Relaxed surfaces of Cs4Si4Se7Te3 (P213)

Miller indices refer to the conventional cell with roughly a = 14.0 Å. A slab's termination, or an adsorbate's site, needn't be the most stable one. Unless it was free, the lattice is the bulk crystal's, which may come from another functional.

A (100) slab (16 Cs, 28 Se, 16 Si and 12 Te atoms), relaxed in r2SCAN+rVV10 with the first 36 atoms held:
72
Lattice="13.9689 0 0 0 13.9689 0 0 0 32.494" pbc="T T F"
Si 9.271 13.553 13.052
Si 6.687 2.286 13.171
Se 8.924 1.845 13.508
Te 6.075 4.565 13.605
Se 12.21 8.63 13.72
Te 11.549 13.119 13.664
Cs 9.763 5.59 13.786
Si 5.717 12.702 14.022
Cs 1.031 11.19 14.15
Se 7.949 12.21 14.4
Se 5.339 0.965 14.514
Se 13.216 5.045 14.6
Se 1.845 7.738 14.695
Si 13.553 7.282 15.041
Te 0.85 0.909 15.174
Se 4.463 11.447 15.276
Cs 5.59 8.015 15.534
Cs 2.898 4.086 15.653
Cs 11.07 11.07 16.841
Cs 8.379 1.031 16.96
Se 9.506 4.463 17.218
Te 13.119 7.894 17.32
Si 0.416 0.297 17.453
Se 12.124 0.753 17.799
Se 0.753 12.029 17.895
Se 8.63 7.949 17.98
Se 6.02 5.225 18.094
Cs 12.938 4.206 18.344
Si 8.252 5.717 18.472
Cs 4.206 12.574 18.708
Se 1.759 1.645 18.774
Te 2.42 6.134 18.83
Te 7.894 11.549 18.889
Se 5.045 8.829 18.986
Si 7.282 9.271 19.323
Si 4.698 6.569 19.442
Te 6.156 13.14 8.165
Cs 9.723 2.871 10.062
Cs 12.558 12.395 10.158
Se 11.105 9.269 10.294
Cs 7.398 9.848 10.257
Si 6.579 13.69 10.439
Se 8.837 13.2 10.821
Se 6.256 1.964 10.909
Se 12.212 5.941 11.026
Se 0.794 8.758 11.063
Si 12.569 8.175 11.484
Se 5.211 12.385 11.784
Cs 2.85 1.611 11.888
Te 13.078 2.381 11.85
Se 1.872 5.215 11.88
Te 4.436 8.109 11.879
Si 13.648 4.692 12.316
Si 2.192 7.46 12.406
Si 11.777 0.476 20.088
Si 0.321 11.677 20.178
Te 9.533 1.125 20.615
Cs 11.119 8.596 20.606
Te 0.891 9.366 20.644
Se 12.097 12.2 20.614
Se 8.758 5.401 20.71
Si 1.4 1.19 21.01
Se 13.175 1.774 21.431
Se 1.756 12.926 21.468
Se 7.713 8.948 21.585
Se 5.132 6.215 21.673
Si 7.39 6.706 22.055
Se 2.864 2.285 22.2
Cs 6.571 2.863 22.237
Cs 1.411 5.41 22.336
Cs 4.246 9.855 22.432
Te 7.813 6.156 24.329

A (110) slab (32 Cs, 56 Se, 32 Si and 24 Te atoms), relaxed in r2SCAN+rVV10 with the first 100 atoms held:
144
Lattice="13.9689 0 0 0 19.7551 0 0 0 38.938" pbc="T T F"
Se 5.045 16.653 12.833
Cs 11.07 0 12.9
Se 5.14 12.912 12.9
Te 13.06 7.251 13.171
Cs 1.395 12.122 13.297
Si 7.282 16.727 13.383
Si 7.4 12.99 13.467
Cs 11.19 15.074 13.776
Se 8.924 5.711 13.898
Se 5.339 4.377 13.987
Si 6.687 6.261 13.971
Se 0.753 19.688 14.323
Te 0.85 3.871 14.415
Te 0.909 15.926 14.373
Te 7.835 10.945 14.646
Se 7.738 14.884 14.737
Te 7.894 18.645 14.687
Si 13.672 8.555 15.089
Se 12.324 10.439 15.073
Se 1.94 9.106 15.162
Cs 4.206 19.498 15.284
Si 0.416 1.827 15.593
Si 0.297 17.845 15.677
Cs 8.379 2.694 15.764
Te 6.075 7.565 15.89
Se 12.124 1.904 16.161
Cs 4.086 14.816 16.16
Se 12.029 17.918 16.228
Cs 9.763 8.162 16.742
Se 13.216 7.201 16.932
Cs 2.898 5.778 17
Te 4.565 11.122 16.958
Si 12.702 11.67 17
Se 11.447 13.444 17
Si 2.286 10.382 17.084
Se 0.965 12.285 17.08
Si 11.683 0.084 17.504
Se 1.759 1.846 17.481
Se 1.645 17.829 17.561
Cs 8.015 12.829 17.978
Te 6.134 17.401 18.068
Te 9.404 19.713 18.244
Se 9.506 4.939 18.372
Si 1.267 0 18.792
Si 13.553 8.471 18.826
Se 12.21 10.359 18.845
Se 1.845 9.038 18.904
Cs 12.938 3.96 18.987
Cs 12.574 16.052 19.244
Se 13.004 0.081 19.407
Se 6.02 4.858 19.531
Cs 5.59 8.642 19.694
Cs 5.953 0.979 19.951
Se 8.829 15.655 20.034
Si 8.252 4.939 20.146
Se 5.225 14.335 20.093
Si 6.569 16.223 20.112
Se 2.522 0 20.566
Te 2.42 4.981 20.694
Te 13.119 7.293 20.87
Cs 1.031 11.865 20.96
Si 4.698 4.855 21.434
Se 8.63 6.865 21.377
Se 8.744 3.093 21.457
Se 4.463 11.25 21.938
Se 7.949 12.409 21.858
Si 5.717 13.024 21.938
Si 9.271 14.312 21.854
Cs 9.883 18.915 21.938
Te 11.549 13.572 21.98
Se 6.231 17.492 22.006
Cs 2.779 16.532 22.196
Se 5.045 6.776 22.71
Se 5.14 3.034 22.777
Cs 11.07 9.878 22.778
Te 13.06 17.128 23.048
Cs 1.395 2.245 23.174
Si 7.4 3.112 23.345
Si 7.282 6.849 23.261
Cs 11.19 5.196 23.654
Se 8.924 15.588 23.775
Si 6.687 16.139 23.849
Se 5.339 14.255 23.865
Se 0.753 9.81 24.201
Te 0.909 6.049 24.25
Te 0.85 13.748 24.292
Te 7.835 1.068 24.523
Se 7.738 5.006 24.615
Te 7.894 8.768 24.565
Se 12.324 0.562 24.951
Si 13.672 18.433 24.967
Se 1.94 18.983 25.04
Cs 4.206 9.62 25.162
Si 0.416 11.704 25.471
Si 0.297 7.967 25.555
Cs 8.379 12.572 25.641
Te 6.075 17.443 25.767
Cs 4.086 4.939 26.037
Se 12.124 11.782 26.038
Se 12.029 8.04 26.105
Te 5.937 7.706 8.354
Se 9.61 14.861 8.552
Cs 5.92 11.271 9.682
Se 6.093 14.903 9.688
Cs 6.216 18.801 10.041
Se 8.758 5.681 10.081
Se 5.152 4.469 10.221
Si 6.543 6.335 10.214
Si 8.34 14.846 10.257
Te 2.484 14.596 10.661
Cs 1.092 2.251 11.079
Si 4.708 14.738 11.532
Se 8.739 12.974 11.589
Se 8.725 16.729 11.588
Si 9.228 4.419 11.939
Cs 9.742 8.872 11.934
Se 4.401 1.4 12.049
Se 7.904 2.517 12.021
Si 5.692 3.176 12.035
Te 11.517 3.676 12.031
Se 6.226 7.594 12.135
Cs 2.825 6.599 12.403
Cs 9.809 18.095 26.535
Se 13.211 17.1 26.803
Te 4.532 1.263 26.907
Si 12.677 1.763 26.902
Se 0.92 2.422 26.917
Se 11.385 3.539 26.889
Si 2.244 0.519 26.999
Cs 2.757 15.821 27.004
Se 1.741 7.964 27.35
Se 1.754 11.72 27.349
Si 11.692 9.956 27.406
Cs 8.076 2.687 27.859
Te 9.469 10.098 28.277
Se 12.136 0.47 28.717
Si 1.355 9.848 28.681
Si 13.527 18.359 28.724
Cs 13.2 5.893 28.897
Se 1.773 19.013 28.857
Se 13.077 9.79 29.25
Cs 12.904 13.423 29.256
Se 2.625 9.833 30.386
Te 12.922 16.988 30.584

A (111) slab (32 Cs, 56 Se, 32 Si and 24 Te atoms), relaxed in r2SCAN+rVV10 with the first 66 atoms held:
144
Lattice="19.7551 0 0 9.8775 17.1084 0 0 0 32.464" pbc="T T F"
Cs 13.58 3.268 12.869
Cs 5.917 3.714 12.869
Cs 10.135 10.127 12.869
Si 21.162 4.309 13.093
Si 12.906 13.736 13.093
Si 25.198 16.172 13.093
Se 9.797 3.525 13.25
Se 11.804 6.722 13.25
Se 8.032 6.861 13.25
Si 19.251 7.521 13.23
Si 23.371 12.911 13.23
Si 16.643 13.784 13.23
Cs 23.854 8.069 13.515
Cs 14.816 9.524 13.515
Cs 20.595 16.624 13.515
Si 9.878 5.703 14.037
Te 18.511 9.454 14.443
Te 22.067 11.304 14.443
Te 18.687 13.459 14.443
Te 16.06 0.852 14.511
Te 2.585 2.774 14.511
Se 20.594 6.11 14.461
Se 14.749 13.327 14.461
Te 10.987 13.483 14.511
Se 23.922 14.78 14.461
Cs 0 0 14.886
Cs 17.768 4.258 15.67
Cs 26.939 13.258 15.67
Cs 14.559 16.7 15.67
Se 9.878 5.703 16.209
Te 12.504 1.468 16.255
Te 4.897 5.545 16.255
Te 12.232 10.095 16.255
Cs 20.991 8.711 17.268
Cs 16.804 11.682 17.268
Cs 21.47 13.823 17.268
Se 15.297 8.183 17.384
Se 24.774 9.156 17.384
Se 19.193 16.877 17.384
Cs 7.633 3.277 17.688
Cs 13.101 4.972 17.688
Cs 8.899 8.86 17.688
Si 11.2 0.86 18.175
Se 19.822 2.16 18.156
Si 5.023 6.979 18.175
Si 13.41 9.269 18.175
Se 11.715 15.97 18.156
Se 27.728 16.087 18.156
Te 15.884 2.186 18.287
Te 3.829 2.259 18.287
Te 9.919 12.663 18.287
Se 18.382 6.495 18.45
Se 24.694 12.672 18.45
Se 16.189 15.049 18.45
Si 1.91 1.006 18.998
Si 17.928 1.151 18.998
Si 9.794 14.951 18.998
Si 16.609 7.519 19.175
Si 24.694 10.624 19.175
Si 17.963 16.074 19.175
Se 22.857 6.525 19.416
Se 13.977 11.16 19.416
Se 22.431 16.532 19.416
Se 10.649 2.645 19.526
Se 6.843 6.564 19.526
Se 12.14 7.9 19.526
Te 22.109 7.339 8.123
Te 15.056 11.4 8.123
Te 22.1 15.478 8.123
Cs 13.851 1.881 8.432
Cs 4.581 4.172 8.432
Cs 11.2 11.055 8.432
Se 19.189 5.351 9.374
Se 25.282 13.942 9.374
Se 14.795 14.923 9.374
Cs 17.249 8.497 9.465
Cs 23.527 10.69 9.465
Cs 18.489 15.03 9.465
Te 10.359 1.316 10.119
Se 8.05 4.548 10.106
Se 11.792 4.697 10.106
Si 21.018 6.524 10.109
Te 5.838 7.479 10.119
Se 9.791 7.863 10.106
Te 13.436 8.313 10.119
Si 14.896 12.752 10.109
Si 23.351 14.94 10.109
Se 5.026 1.278 10.441
Se 16.135 3.714 10.441
Se 8.471 12.116 10.441
Si 9.954 3.555 10.916
Si 7.979 6.711 10.916
Si 11.7 6.843 10.916
Si 17.96 4.617 11.176
Si 26.532 13.245 11.176
Si 14.774 16.354 11.176
Se 22.425 5.149 11.367
Se 20.445 8.339 11.422
Se 13.002 12.222 11.367
Se 16.754 12.341 11.422
Se 22.066 13.537 11.422
Se 23.839 16.846 11.367
Se 19.27 3.179 12.425
Se 27.122 15.098 12.425
Se 12.873 15.939 12.425
Se 17.342 6.411 12.536
Se 25.287 11.813 12.536
Se 16.636 15.993 12.536
Se 17.207 9.41 20.407
Se 22.757 10.197 20.407
Se 19.301 14.61 20.407
Se 7.488 0.742 20.529
Se 15.369 6.114 20.529
Se 6.776 10.253 20.529
Cs 19.94 4.363 20.883
Cs 13.563 14.767 20.883
Cs 25.762 15.087 20.883
Si 22.799 8.004 21.18
Si 15.287 10.47 21.18
Si 21.179 15.743 21.18
Se 1.917 1.023 21.315
Se 17.911 1.149 21.315
Si 9.378 1.851 21.319
Si 13.463 7.196 21.319
Si 6.791 8.061 21.319
Se 9.805 14.937 21.315
Cs 13.862 2.358 21.536
Cs 4.989 3.925 21.536
Cs 10.782 10.825 21.536
Cs 19.755 11.406 22.038
Si 0 0 22.166
Se 10.704 0.389 22.551
Se 4.862 7.644 22.551
Te 20.86 7.74 22.633
Se 14.066 9.076 22.551
Te 16.028 12.281 22.633
Te 22.377 14.196 22.633
Te 8.614 3.596 22.738
Te 12.334 5.661 22.738
Te 8.685 7.851 22.738
Cs 17.063 7.374 23.449
Cs 24.593 11.09 23.449
Cs 17.609 15.753 23.449
Se 0 0 24.301

A (201) slab (32 Cs, 56 Se, 32 Si and 24 Te atoms), relaxed in r2SCAN+rVV10 with the first 90 atoms held:
144
Lattice="13.9689 0 0 0 31.2355 0 0 0 32.517" pbc="T T F"
Si 6.569 22.622 12.519
Se 8.829 22.059 12.625
Cs 8.379 8.412 12.672
Si 0.416 7.535 12.785
Te 7.894 4.463 12.854
Cs 2.898 11.729 12.869
Se 5.14 29.694 12.971
Cs 11.19 0.787 13.119
Se 5.225 20.825 13.098
Cs 4.206 5.461 13.151
Se 12.21 16.658 13.172
Se 12.124 7.788 13.298
Te 0.909 1.784 13.416
Cs 9.883 25.754 13.4
Si 7.4 29.947 13.485
Se 1.845 15.424 13.645
Cs 1.395 29.071 13.598
Si 13.553 14.861 13.751
Se 6.231 24.425 13.914
Si 0.297 4.016 14.046
Se 7.738 0.91 14.091
Se 9.506 11.366 14.437
Cs 2.779 23.574 14.398
Se 12.029 4.26 14.546
Cs 5.59 15.297 14.52
Se 1.759 8.15 14.569
Cs 1.031 18.755 14.702
Si 9.271 21.36 14.777
Te 13.06 24.409 15.018
Si 11.683 6.486 15.148
Te 11.549 20.698 15.13
Te 7.835 28.381 15.249
Cs 12.938 10.632 15.33
Si 5.717 20.164 15.264
Se 7.949 19.556 15.381
Cs 4.086 1.296 15.462
Se 6.02 11.656 15.562
Se 1.645 4.597 15.839
Se 4.463 18.482 15.824
Se 12.324 28.036 15.815
Te 9.404 6.601 15.89
Si 8.252 11.927 16.12
Te 13.119 14.39 16.063
Si 6.687 23.724 16.091
Se 8.924 23.178 16.196
Se 1.94 26.799 16.321
Si 1.267 6.814 16.397
Si 13.672 26.253 16.426
Te 6.134 4.352 16.454
Te 2.42 12.141 16.627
Se 11.447 0.26 16.693
Se 8.63 14.144 16.678
Se 5.339 21.941 16.702
Se 13.004 7.085 16.955
Cs 11.07 17.445 17.055
Se 0.965 30.421 17.136
Cs 5.953 8.109 17.187
Te 0.85 21.596 17.268
Si 12.702 29.812 17.253
Si 4.698 12.255 17.369
Te 4.565 29.279 17.387
Te 6.075 25.568 17.499
Si 2.286 28.617 17.74
Cs 8.015 31.221 17.815
Se 8.744 10.591 17.948
Cs 12.574 3.444 17.997
Se 5.045 14.481 17.971
Se 2.522 7.375 18.08
Cs 9.763 26.403 18.119
Se 0.753 17.831 18.426
Si 7.282 14.725 18.471
Se 13.216 25.552 18.603
Si 6.569 3.88 18.766
Se 8.829 3.317 18.872
Cs 8.379 20.906 18.919
Si 0.416 20.029 19.032
Te 7.894 16.957 19.101
Cs 2.898 24.223 19.117
Se 5.14 10.953 19.219
Se 5.225 2.084 19.345
Cs 11.19 13.281 19.366
Cs 4.206 17.955 19.398
Se 12.21 29.152 19.419
Se 12.124 20.283 19.546
Cs 9.883 7.012 19.648
Si 7.4 11.206 19.732
Te 0.909 14.278 19.663
Cs 1.395 10.329 19.845
Se 1.845 27.918 19.892
Si 13.553 27.355 19.998
Se 9.682 30.021 8.337
Te 12.967 11.8 8.846
Se 6.122 30.522 9.305
Se 12.301 15.417 9.584
Si 8.356 30.67 9.868
Se 1.891 14.265 10.035
Si 13.641 13.634 10.179
Te 6.079 23.189 10.245
Te 2.508 30.509 10.346
Se 11.195 18.734 10.394
Cs 5.972 27.152 10.414
Se 8.729 1.653 10.492
Cs 7.45 19.222 10.556
Cs 11.285 4.588 10.897
Se 0.902 17.91 10.88
Te 0.885 9.017 10.988
Si 12.66 17.204 10.957
Si 4.736 31.004 11.079
Te 4.56 16.693 11.209
Si 2.227 16.064 11.429
Cs 12.547 21.582 11.621
Se 5.057 2.008 11.681
Se 8.76 29.328 11.747
Cs 9.925 14.001 11.843
Si 7.287 2.206 12.184
Se 0.757 5.327 12.204
Se 13.241 13.017 12.424
Se 6.256 5.724 20.093
Se 7.741 13.414 20.313
Si 0.303 16.535 20.333
Cs 2.941 4.74 20.674
Se 12.041 16.734 20.836
Se 1.776 20.649 20.77
Cs 5.562 28.395 20.896
Si 9.212 2.677 21.088
Te 11.545 2.049 21.308
Si 11.72 18.973 21.438
Te 7.869 9.724 21.529
Se 7.886 0.831 21.637
Si 5.676 1.537 21.56
Cs 4.3 14.153 21.62
Se 1.745 17.088 22.025
Cs 0.465 30.755 21.961
Se 4.21 0.008 22.123
Cs 12.956 22.825 22.103
Te 9.492 19.467 22.171
Si 6.656 5.108 22.338
Te 13.063 26.788 22.272
Se 8.876 4.476 22.482
Si 1.372 19.307 22.649
Se 5.316 3.324 22.933
Se 13.106 19.455 23.212
Te 5.982 6.942 23.671
Se 2.697 19.956 24.18
